Relaxed structures from a DFT study of one Ru atom on free-standing pristine hexagonal bilayer SiO2

They can include metastable forms and reference structures, such as a clean host or a free molecule. Learned potentials proposed many of the starting structures, and made any amorphous part.

A slab (O56RuSi28), relaxed in r2SCAN+rVV10:
85
Lattice="13.1546 4.5569 0 -10.5236 9.1137 0 0 0 18" pbc="T T F"
O 2.568 9.081 6.635
O 1.341 11.433 6.616
O -1.285 2.212 6.697
O 3.994 2.246 6.717
O 1.361 2.342 6.709
O 6.621 2.334 6.7
O -0.084 4.539 6.69
O 5.24 4.574 6.706
O 10.459 4.564 6.692
O -3.962 6.836 6.721
O 1.3 6.771 6.676
O 6.596 6.833 6.711
O -6.589 6.892 6.72
O -1.333 6.865 6.689
O 3.95 6.854 6.674
O 9.229 6.899 6.709
O -7.961 9.128 6.735
O -2.67 9.127 6.704
O 7.846 9.146 6.724
O 3.957 11.343 6.731
O -1.275 11.355 6.691
Si 0 3.024 7.23
Si 5.286 3.055 7.242
Si -0.042 6.06 7.218
Si 5.26 6.097 7.233
Si 10.515 6.081 7.232
Si -2.652 7.609 7.244
Si 2.602 7.567 7.196
Si 7.893 7.627 7.25
Si -2.613 10.645 7.234
Si 2.604 10.6 7.176
Si 0.024 12.154 7.199
Si 2.648 1.535 7.253
Si -5.294 6.109 7.267
Si -7.92 7.608 7.283
O -0.004 3.011 8.844
O -0.065 6.049 8.83
O 5.25 6.124 8.845
O 10.511 6.074 8.847
O 2.588 7.544 8.81
O 2.488 10.534 8.782
O -2.584 10.663 8.846
O 0.086 12.145 8.818
O 2.674 1.574 8.866
O 5.318 3.073 8.854
O -5.3 6.119 8.876
O -7.91 7.625 8.884
O -2.641 7.622 8.855
O 7.907 7.625 8.861
Si -0.075 6.023 10.441
Si 2.537 7.514 10.421
Si 2.641 10.458 10.373
Si 0.083 12.157 10.421
Si 2.688 1.596 10.471
Si -0.012 3.01 10.45
Si 5.336 3.1 10.464
Si 5.254 6.145 10.456
Si 10.513 6.07 10.455
Si -5.327 6.151 10.491
Si -8.063 7.519 10.505
Si -2.657 7.625 10.467
Si 7.899 7.654 10.472
Si -2.562 10.658 10.455
O 4.176 10.663 10.82
O 2.19 9.014 10.928
O -1.237 2.105 10.999
O 4.058 2.269 11
O 1.396 2.429 11.003
O 6.727 2.448 10.987
O -0.243 4.513 10.978
O 10.423 4.54 10.986
O -5.327 4.613 11.01
O 5.216 4.621 10.991
O 1.351 6.569 10.958
O -3.954 6.843 11.007
O 6.602 6.846 10.997
O -1.298 6.919 10.991
O 9.256 6.926 10.996
O -6.596 6.979 11.026
O 3.955 6.964 10.972
O -2.703 9.15 10.999
O -1.129 11.242 10.961
O 1.56 11.608 10.962
O -7.924 9.205 11.076
Ru 3.22 13.091 11.384

A slab (O56RuSi28, net moment 2 μB), relaxed in r2SCAN+rVV10:
85
Lattice="13.1546 4.5569 0 -10.5236 9.1137 0 0 0 18" pbc="T T F"
O -1.323 2.292 5.86
O 1.308 2.271 5.862
O 3.94 2.292 5.86
O -5.253 4.559 5.861
O 0.011 4.559 5.863
O 5.272 4.56 5.862
O 10.533 4.56 5.862
O -6.583 6.829 5.86
O -3.952 6.847 5.861
O -1.321 6.827 5.862
O 1.309 6.848 5.863
O 3.939 6.829 5.862
O 6.57 6.848 5.861
O 9.2 6.829 5.86
O -7.881 9.116 5.861
O -2.621 9.115 5.862
O 2.641 9.117 5.864
O -3.953 11.385 5.86
O -1.323 11.404 5.861
O 1.309 11.386 5.859
O 3.94 11.404 5.86
Si 2.631 1.522 6.396
Si -0.001 3.039 6.399
Si 5.261 3.041 6.398
Si -5.262 6.078 6.397
Si -0.001 6.078 6.4
Si 5.26 6.079 6.399
Si 10.522 6.08 6.396
Si -7.893 7.597 6.396
Si -2.632 7.596 6.399
Si 2.629 7.598 6.4
Si 7.891 7.597 6.398
Si -2.633 10.635 6.398
Si 2.63 10.637 6.398
Si -0.001 12.154 6.396
O 2.631 1.522 8.008
O -0.003 3.037 8.011
O 5.262 3.041 8.009
O -5.263 6.08 8.009
O 0 6.075 8.011
O 5.26 6.08 8.01
O 10.523 6.082 8.008
O -7.896 7.595 8.008
O -2.631 7.596 8.01
O 2.629 7.6 8.011
O 7.891 7.596 8.009
O -2.633 10.635 8.009
O 2.629 10.641 8.01
O 0.002 12.15 8.008
Si 2.634 1.524 9.619
Si -0.001 3.038 9.623
Si 5.263 3.042 9.621
Si -5.261 6.078 9.621
Si -0.001 6.076 9.623
Si 5.26 6.08 9.622
Si 10.519 6.081 9.619
Si -7.889 7.597 9.618
Si -2.631 7.595 9.622
Si 2.629 7.598 9.623
Si 7.89 7.598 9.621
Si -2.633 10.633 9.621
Si 2.63 10.636 9.621
Si -0.006 12.154 9.618
O -1.308 2.261 10.161
O 1.323 2.291 10.159
O 3.954 2.271 10.157
O 6.585 2.294 10.157
O -0.016 4.556 10.158
O 5.247 4.561 10.157
O 10.495 4.56 10.152
O -6.57 6.85 10.156
O -3.94 6.824 10.157
O -1.309 6.848 10.158
O 1.322 6.824 10.158
O 6.583 6.826 10.158
O 3.953 6.854 10.158
O 9.215 6.855 10.157
O -7.903 9.117 10.154
O -2.647 9.114 10.157
O 2.61 9.119 10.156
O 7.876 9.117 10.156
O -1.307 11.376 10.156
O 1.325 11.419 10.162
O 3.954 11.384 10.159
Ru 2.622 13.47 12.141

A slab (O56RuSi28, net moment 2 μB), relaxed in r2SCAN+rVV10:
85
Lattice="13.1546 4.5569 0 -10.5236 9.1137 0 0 0 18" pbc="T T F"
O -1.347 2.267 5.859
O 1.284 2.252 5.861
O 3.914 2.267 5.861
O -0.019 4.538 5.858
O 5.241 4.539 5.86
O 10.503 4.538 5.86
O -6.608 6.809 5.86
O -3.977 6.824 5.862
O -1.346 6.81 5.863
O 1.285 6.823 5.859
O 3.916 6.812 5.861
O 6.546 6.824 5.86
O 9.177 6.81 5.86
O -7.911 9.094 5.859
O -2.651 9.096 5.862
O 2.61 9.097 5.858
O 7.874 9.095 5.86
O -3.979 11.367 5.864
O -1.349 11.381 5.862
O 1.283 11.368 5.86
O 3.915 11.381 5.86
Si 2.604 1.499 6.396
Si -0.028 3.019 6.394
Si 5.233 3.02 6.399
Si -5.288 6.057 6.398
Si -0.026 6.056 6.396
Si 5.235 6.057 6.397
Si 10.496 6.057 6.397
Si -7.92 7.575 6.396
Si -2.658 7.577 6.399
Si 2.603 7.578 6.395
Si 7.865 7.576 6.397
Si -2.659 10.614 6.4
Si 2.603 10.615 6.396
Si -0.029 12.133 6.398
O 2.603 1.497 8.007
O -0.029 3.024 8.007
O 5.231 3.022 8.011
O -5.287 6.057 8.009
O -0.024 6.053 8.009
O 5.236 6.056 8.008
O 10.497 6.058 8.008
O -7.919 7.575 8.008
O -2.656 7.576 8.01
O 2.6 7.579 8.006
O 7.865 7.576 8.008
O -2.66 10.614 8.011
O 2.602 10.615 8.008
O -0.029 12.134 8.009
Si 2.605 1.494 9.618
Si -0.03 3.014 9.617
Si 5.232 3.021 9.623
Si -5.288 6.056 9.621
Si -0.027 6.059 9.619
Si 5.236 6.059 9.62
Si 10.494 6.057 9.62
Si -7.919 7.573 9.62
Si -2.658 7.577 9.622
Si 2.607 7.583 9.617
Si 7.866 7.576 9.62
Si -2.66 10.615 9.623
Si 2.602 10.618 9.619
Si -0.029 12.134 9.621
O 3.924 2.245 10.158
O -1.339 2.251 10.156
O 1.291 2.262 10.152
O 6.555 2.275 10.157
O -0.032 4.536 10.161
O 5.213 4.541 10.16
O 10.481 4.54 10.156
O -6.597 6.827 10.156
O -3.965 6.803 10.157
O -1.334 6.828 10.156
O 1.3 6.803 10.158
O 3.932 6.842 10.152
O 6.56 6.801 10.157
O 9.188 6.83 10.156
O -7.933 9.091 10.156
O -2.672 9.096 10.158
O 2.582 9.099 10.156
O 7.852 9.095 10.156
O -1.337 11.362 10.158
O 1.295 11.39 10.156
O 3.926 11.36 10.155
Ru 2.215 4.602 12.142

A slab (O56RuSi28, net moment 2 μB), relaxed in r2SCAN+rVV10:
85
Lattice="13.1546 4.5569 0 -10.5236 9.1137 0 0 0 18" pbc="T T F"
O 3.915 2.349 6.846
O -1.362 2.367 6.847
O 0.093 4.554 6.844
O -6.605 6.756 6.844
O 9.172 6.755 6.845
O -7.773 9.109 6.847
O 2.729 9.105 6.845
O 1.272 11.29 6.848
O -1.349 11.456 6.845
O 1.286 2.207 6.856
O -5.171 4.548 6.855
O 10.61 4.549 6.856
O 5.354 4.551 6.855
O -1.342 6.765 6.852
O 3.917 6.757 6.855
O -3.973 6.893 6.852
O 1.288 6.9 6.855
O 6.546 6.899 6.854
O -2.546 9.108 6.852
O -3.978 11.317 6.856
O 3.92 11.452 6.856
Si 2.646 1.513 7.385
Si 0.005 3.038 7.384
Si 5.271 3.033 7.389
Si -5.251 6.068 7.387
Si 0.012 6.071 7.387
Si 5.272 6.069 7.39
Si 10.531 6.074 7.384
Si -7.875 7.589 7.384
Si -2.621 7.589 7.387
Si 2.644 7.589 7.388
Si 7.902 7.586 7.388
Si -2.622 10.627 7.387
Si 2.64 10.621 7.385
Si 0.008 12.138 7.385
O 2.672 1.532 9.001
O 5.268 3.031 9.001
O 0.009 3.067 8.999
O -5.254 6.073 8.999
O 0.009 6.065 8.999
O 5.272 6.069 9.001
O 10.502 6.087 9
O -7.85 7.572 8.999
O -2.621 7.588 8.998
O 2.643 7.592 9
O 7.906 7.585 9
Ru -10.513 9.107 8.995
O -2.616 10.627 8.999
O 2.642 10.589 9
O -0.02 12.126 9
Si 2.645 1.52 10.616
Si 0.012 3.036 10.615
Si 5.274 3.032 10.613
Si -5.251 6.072 10.611
Si 0.008 6.069 10.611
Si 5.272 6.07 10.613
Si 10.527 6.068 10.615
Si -7.879 7.585 10.615
Si -2.621 7.588 10.609
Si 2.64 7.587 10.612
Si 7.902 7.59 10.612
Si -2.619 10.624 10.611
Si 2.646 10.62 10.615
Si 0.005 12.144 10.615
O -1.272 2.212 11.144
O 6.626 2.334 11.145
O 5.207 4.551 11.148
O -3.898 6.766 11.145
O 1.36 6.765 11.144
O 6.621 6.772 11.147
O -1.269 6.893 11.145
O 3.99 6.886 11.147
O -7.949 9.109 11.145
O -2.694 9.106 11.145
O 7.83 9.11 11.144
O 1.361 11.443 11.145
O 3.998 2.21 11.156
O 1.376 2.361 11.153
O 10.432 4.549 11.152
O -0.069 4.553 11.154
O -6.525 6.896 11.154
O 9.253 6.896 11.155
O 2.567 9.103 11.156
O -1.268 11.316 11.155
O 4.008 11.299 11.152

A slab (O56RuSi28), relaxed in r2SCAN+rVV10:
85
Lattice="13.1546 4.5569 0 -10.5236 9.1137 0 0 0 18" pbc="T T F"
O 1.307 2.264 6.606
O 3.954 2.321 6.622
O -1.331 2.252 6.688
O -0.01 4.525 6.688
O 10.495 4.545 6.699
O -5.251 4.588 6.707
O 5.308 4.583 6.666
O -6.625 6.832 6.707
O -1.348 6.788 6.697
O 1.283 6.824 6.698
O 3.921 6.817 6.679
O 9.194 6.84 6.694
O -3.988 6.87 6.71
O 6.565 6.89 6.684
O -7.877 9.125 6.723
O -2.611 9.094 6.695
O 2.621 9.102 6.708
O -3.952 11.371 6.66
O -1.334 11.384 6.694
O 1.29 11.374 6.71
O 3.908 11.416 6.724
Si 2.643 1.555 7.166
Si 0.001 2.998 7.194
Si 5.276 3.057 7.184
Si -0.023 6.042 7.228
Si 5.264 6.1 7.21
Si 10.501 6.065 7.228
Si -2.645 7.578 7.239
Si 2.608 7.576 7.228
Si 7.891 7.625 7.231
Si -2.645 10.614 7.222
Si 2.61 10.623 7.248
Si -0.023 12.141 7.236
Si -5.298 6.104 7.254
Si -7.923 7.606 7.273
O 2.641 1.689 8.771
O 0.037 2.947 8.814
O 5.29 3.069 8.798
O -0.024 6.004 8.841
O 5.267 6.118 8.821
O 10.502 6.066 8.842
O 2.604 7.545 8.841
O -2.623 7.566 8.85
O 7.908 7.624 8.843
O -2.668 10.61 8.834
O -0.038 12.142 8.849
O -5.308 6.121 8.862
O -7.937 7.586 8.874
O 2.585 10.588 8.86
Si 2.786 1.591 10.362
Si 0.017 2.93 10.417
Si 5.293 3.12 10.409
Si -0.019 5.982 10.45
Si 5.299 6.126 10.432
Si -2.678 10.596 10.445
Si -5.338 6.142 10.478
Si 10.492 6.059 10.45
Si 2.6 7.527 10.451
Si -2.643 7.558 10.461
Si 7.901 7.664 10.454
Si -7.918 7.773 10.495
Si 2.562 10.571 10.465
Si -0.059 12.135 10.456
O -7.148 9.271 10.803
O 3.813 2.702 10.917
O 5.551 4.616 10.942
O 1.254 1.955 10.958
O -1.338 2.271 10.985
O 0.141 4.444 10.959
O 10.551 4.542 11.002
O -5.164 4.617 10.994
O -1.396 6.65 10.981
O 3.896 6.717 10.976
O -6.718 6.768 11.014
O 1.255 6.811 10.988
O 9.169 6.807 10.989
O -4.042 6.967 10.995
O 6.518 7.022 10.977
O 2.622 9.047 10.992
O -2.502 9.084 10.982
O -4.074 11.244 10.957
O 1.209 11.289 11.005
O -1.433 11.475 10.982
O 3.841 11.371 11.069
Ru -9.72 8.886 11.394

A slab (O56RuSi28), relaxed in r2SCAN+rVV10:
85
Lattice="13.1546 4.5569 0 -10.5236 9.1137 0 0 0 18" pbc="T T F"
Ru -9.726 9.329 6.611
O 1.215 2.291 6.927
O 6.491 2.247 6.994
O 3.807 2.333 6.978
O -1.412 2.422 7.001
O -5.019 4.452 7.045
O 10.707 4.536 7.005
O 0.061 4.645 7.004
O 5.247 4.551 6.996
O 9.12 6.601 7.026
O -1.398 6.824 7.012
O 3.874 6.789 7.004
O -4.058 6.905 7.031
O 6.508 6.89 7.012
O 1.239 7.047 7.017
O -2.632 9.138 7.006
O 2.849 9.198 7.042
O 1.274 11.294 7.018
O -1.376 11.477 7.009
O 3.876 11.71 7.041
O -6.716 6.402 7.076
O -7.151 8.947 7.182
Si 2.607 1.332 7.499
Si 5.16 3.017 7.512
Si -0.043 3.122 7.533
Si 5.218 6.066 7.537
Si -0.021 6.168 7.54
Si -2.699 7.62 7.547
Si 2.639 7.665 7.548
Si -2.684 10.664 7.531
Si -0.005 12.137 7.55
Si -5.244 5.953 7.582
Si 10.536 6.05 7.553
Si -7.741 7.515 7.63
Si 7.896 7.501 7.563
Si 2.662 10.705 7.582
O 2.591 1.517 9.12
O 5.201 3.024 9.128
O -0.029 3.099 9.138
O -0.007 6.139 9.15
O 5.229 6.078 9.148
O -2.655 10.656 9.143
O -5.244 6.012 9.193
O 10.54 6.056 9.16
O -7.883 7.421 9.221
O 7.878 7.523 9.173
O -2.683 7.605 9.159
O 2.623 7.648 9.157
O 2.676 10.701 9.185
O -0.009 12.138 9.157
Si 2.601 1.499 10.721
Si 5.212 3.025 10.737
Si -0.009 3.058 10.75
Si -5.257 6.034 10.807
Si -0.008 6.103 10.761
Si 5.234 6.062 10.76
Si 10.53 6.067 10.773
Si 7.88 7.548 10.785
Si -7.883 7.552 10.827
Si -2.655 7.601 10.771
Si 2.624 7.614 10.77
Si -2.664 10.646 10.754
Si 2.636 10.652 10.804
Si -0.014 12.144 10.772
O -1.336 2.32 11.296
O 1.282 2.251 11.271
O 3.905 2.265 11.284
O 6.537 2.281 11.28
O 5.214 4.542 11.283
O 10.559 4.548 11.308
O 0.015 4.579 11.287
O -3.949 6.817 11.329
O 3.928 6.836 11.3
O 6.554 6.804 11.315
O 9.192 6.78 11.315
O -1.33 6.851 11.298
O 1.301 6.869 11.303
O -7.881 9.095 11.273
O -2.658 9.126 11.293
O 2.643 9.128 11.313
O 7.903 9.066 11.328
O -1.349 11.411 11.296
O 1.288 11.366 11.313
O -6.569 6.789 11.368
O 3.934 11.404 11.389
